Relaxed crystal structures

Bi2(SeO3)2(SeO4) (C2/c), relaxed in HSE06:
{"group": "C2/c", "cell": {"a": 16.181, "b": 7.746, "c": 8.109, "beta": 112.81}, "sites": [["Bi", "8f", 0.1768, 0.1637, 0.1506], ["Se", "4e", 0, 0.8939, 0.25], ["Se", "8f", 0.1289, 0.4293, 0.4715], ["O", "8f", 0.0213, 0.2242, 0.9297], ["O", "8f", 0.0906, 0.0111, 0.2976], ["O", "8f", 0.1305, 0.3744, 0.2698], ["O", "8f", 0.194, 0.2799, 0.6131], ["O", "8f", 0.2034, 0.3993, 0.0169]]}

Bi2(SeO3)2(SeO4) (C2/c), relaxed in HSEsol:
{"group": "C2/c", "cell": {"a": 15.908, "b": 7.531, "c": 8.001, "beta": 112.82}, "sites": [["Bi", "8f", 0.1796, 0.1549, 0.1505], ["Se", "4e", 0, 0.8913, 0.25], ["Se", "8f", 0.127, 0.4289, 0.4685], ["O", "8f", 0.0205, 0.2281, 0.9317], ["O", "8f", 0.0919, 0.012, 0.3022], ["O", "8f", 0.1308, 0.3743, 0.2668], ["O", "8f", 0.1921, 0.2745, 0.6125], ["O", "8f", 0.2049, 0.3989, 0.0175]]}
